Relaxed structures: I4/mmm In(101) on P213 CoSi(110)

11 cells of In(101) on 4 of CoSi(110), with [1-5-1] along [001]; the film is strained by +5.0% and −1.6% in the plane and −2.4% along its normal. The learned potential PET-MAD placed the film on the substrate, for up to three pairs of terminations. DFT then relaxed up to 6 Å on each side of the interface, with the rest of the substrate held and the rest of the film rigid, and the same atoms of each slab alone.

The interface (Co64In55Si64), relaxed in r2SCAN+rVV10:
183
Lattice="8.7518 0 0 0 12.3769 0 0 0 38.4" pbc="T T F"
Si 2.651 6.063 7.083
Si 7.027 6.063 7.083
Si 2.651 12.252 7.083
Si 7.027 12.252 7.083
Si 1.74 3.649 7.641
Si 6.116 3.649 7.641
Si 1.74 9.838 7.641
Si 6.116 9.838 7.641
Co 0.485 5.526 7.657
Co 4.861 5.526 7.657
Co 0.485 11.714 7.657
Co 4.861 11.714 7.657
Co 3.889 3.165 8.299
Co 8.265 3.165 8.299
Co 3.889 9.353 8.299
Co 8.265 9.353 8.299
Co 1.746 1.526 8.471
Co 6.121 1.526 8.471
Co 1.746 7.715 8.471
Co 6.121 7.715 8.471
Si 3.974 1.011 8.976
Si 8.35 1.011 8.976
Si 3.974 7.2 8.976
Si 8.35 7.2 8.976
Co 2.652 5.308 9.217
Co 7.028 5.308 9.217
Co 2.652 11.496 9.217
Co 7.028 11.496 9.217
Si 0.41 4.651 9.728
Si 4.786 4.651 9.728
Si 0.41 10.839 9.728
Si 4.786 10.839 9.728
Si 2.595 3.07 10.092
Si 6.971 3.07 10.092
Si 2.595 9.258 10.092
Si 6.971 9.258 10.092
Si 1.777 0.593 10.664
Si 6.153 0.593 10.664
Co 0.465 2.43 10.689
Co 4.841 2.43 10.689
Si 1.777 6.781 10.664
Si 6.153 6.781 10.664
Co 0.465 8.618 10.689
Co 4.841 8.618 10.689
Co 3.909 0.003 11.337
Co 8.285 0.003 11.337
Co 3.909 6.191 11.337
Co 8.285 6.191 11.337
Co 1.726 4.641 11.585
Co 6.102 4.641 11.585
Co 1.726 10.829 11.585
Co 6.102 10.829 11.585
Co 2.651 2.203 12.223
Co 7.027 2.203 12.223
Si 3.966 4.063 12.211
Si 8.342 4.063 12.211
Co 2.651 8.391 12.223
Co 7.027 8.391 12.223
Si 3.966 10.252 12.211
Si 8.342 10.252 12.211
Si 0.41 1.547 12.788
Si 4.786 1.547 12.788
Si 0.41 7.736 12.788
Si 4.786 7.736 12.788
Si 2.598 0 13.175
Si 6.974 0 13.175
Si 2.598 6.188 13.175
Si 6.974 6.188 13.175
Si 1.773 3.67 13.766
Si 6.153 3.671 13.772
Co 0.459 5.542 13.767
Co 4.839 5.542 13.762
Si 1.774 9.86 13.768
Si 6.151 9.861 13.769
Co 0.46 11.732 13.769
Co 4.839 11.729 13.768
Co 3.922 3.092 14.398
Co 8.295 3.098 14.407
Co 3.923 9.287 14.398
Co 8.293 9.288 14.396
Co 1.721 1.539 14.659
Co 6.105 1.544 14.667
Co 1.728 7.731 14.656
Co 6.103 7.732 14.667
Si 3.964 0.965 15.305
Si 8.334 0.97 15.315
Co 2.65 5.294 15.303
Co 7.028 5.296 15.32
Si 3.965 7.156 15.304
Si 8.336 7.159 15.301
Co 2.648 11.482 15.307
Co 7.024 11.487 15.322
Si 0.415 4.663 15.889
Si 4.8 4.658 15.878
Si 4.794 10.846 15.893
Si 0.416 10.852 15.887
Si 2.586 3.09 16.245
Si 6.973 3.096 16.282
Si 2.606 9.287 16.258
Si 6.968 9.291 16.265
Co 4.84 2.447 16.805
Co 0.457 2.453 16.822
Co 0.466 8.648 16.782
Co 4.84 8.636 16.82
Si 1.776 0.549 16.904
Si 6.161 0.56 16.934
Si 1.774 6.742 16.902
Si 6.163 6.747 16.926
Co 8.304 0.025 17.543
Co 3.918 6.19 17.495
Co 8.313 6.217 17.531
Co 3.925 12.374 17.501
Co 1.699 4.604 17.739
Co 1.701 10.794 17.749
Co 6.075 4.618 17.758
Co 6.075 10.798 17.771
Si 3.93 4.069 18.282
Si 3.949 10.259 18.349
Si 8.332 10.27 18.335
Co 2.674 2.188 18.358
Co 7.022 2.251 18.445
Si 8.33 4.106 18.353
Co 2.681 8.383 18.375
Co 7.037 8.41 18.399
Si 4.812 1.551 18.918
Si 0.479 1.654 18.928
Si 4.818 7.703 18.923
Si 0.457 7.892 18.889
In 2.536 0.042 19.927
In 2.512 6.156 19.896
In 7.07 0.086 19.97
In 7.251 6.309 20.05
In 6.001 9.818 20.425
In 5.635 3.887 20.46
In 1.882 9.676 20.53
In 2.429 3.293 20.758
In 8.133 2.71 21.343
In 4.817 7.207 21.795
In 4.592 0.22 22.001
In 0.598 6.195 22.235
In 8.479 10.984 22.244
In 7.398 8.323 23.219
In 4.394 2.901 23.285
In 4.726 9.989 23.28
In 1.894 8.824 23.446
In 6.695 5.067 23.457
In 1.916 0.232 23.576
In 7.137 0.934 23.644
In 1.079 3.391 23.652
In 3.233 5.726 23.717
In 3.619 0.217 26.16
In 0.437 1.342 26.16
In 6.006 2.467 26.16
In 2.824 3.592 26.16
In 8.393 4.717 26.16
In 5.21 5.843 26.16
In 2.028 6.968 26.16
In 7.597 8.093 26.16
In 4.415 9.218 26.16
In 1.232 10.343 26.16
In 6.802 11.468 26.16
In 5.494 0.579 28.719
In 2.312 1.704 28.719
In 7.881 2.829 28.719
In 4.698 3.954 28.719
In 1.516 5.08 28.719
In 7.085 6.205 28.719
In 3.903 7.33 28.719
In 0.72 8.455 28.719
In 6.29 9.58 28.719
In 3.107 10.706 28.719
In 8.677 11.831 28.719
In 7.39 0.949 31.375
In 4.207 2.074 31.375
In 1.025 3.199 31.375
In 6.594 4.324 31.375
In 3.412 5.449 31.375
In 0.229 6.575 31.375
In 5.798 7.7 31.375
In 2.616 8.825 31.375
In 8.185 9.95 31.375
In 5.003 11.075 31.375
In 1.821 12.2 31.375

The strained slab of I4/mmm In(101) alone (In55), relaxed in r2SCAN+rVV10:
55
Lattice="8.7518 0 0 0 12.3769 0 0 0 24" pbc="T T F"
In 5.424 0.798 6.798
In 2.24 1.927 6.794
In 7.809 3.05 6.797
In 4.629 4.176 6.8
In 1.445 5.3 6.8
In 7.013 6.427 6.799
In 3.832 7.552 6.798
In 0.651 8.672 6.797
In 6.218 9.804 6.801
In 3.033 10.928 6.801
In 8.607 12.05 6.799
In 7.34 1.08 9.415
In 4.157 2.205 9.414
In 0.977 3.329 9.415
In 6.547 4.453 9.416
In 3.363 5.58 9.416
In 0.179 6.706 9.416
In 5.748 7.83 9.416
In 2.568 8.956 9.416
In 8.138 10.078 9.415
In 4.954 11.208 9.418
In 1.769 12.334 9.416
In 3.666 0.275 12
In 0.484 1.4 12
In 6.053 2.526 12
In 2.871 3.651 12
In 8.44 4.776 12
In 5.258 5.901 12
In 2.075 7.026 12
In 7.644 8.151 12
In 4.462 9.277 12
In 1.279 10.402 12
In 6.849 11.527 12
In 5.541 0.637 14.559
In 2.359 1.762 14.559
In 7.928 2.888 14.559
In 4.746 4.013 14.559
In 1.563 5.138 14.559
In 7.133 6.263 14.559
In 3.95 7.388 14.559
In 0.767 8.514 14.559
In 6.337 9.639 14.559
In 3.154 10.764 14.559
In 8.724 11.889 14.559
In 7.437 1.007 17.214
In 4.255 2.132 17.214
In 1.072 3.257 17.214
In 6.641 4.383 17.214
In 3.459 5.508 17.214
In 0.276 6.633 17.214
In 5.846 7.758 17.214
In 2.663 8.883 17.214
In 8.233 10.008 17.214
In 5.05 11.134 17.214
In 1.868 12.259 17.214
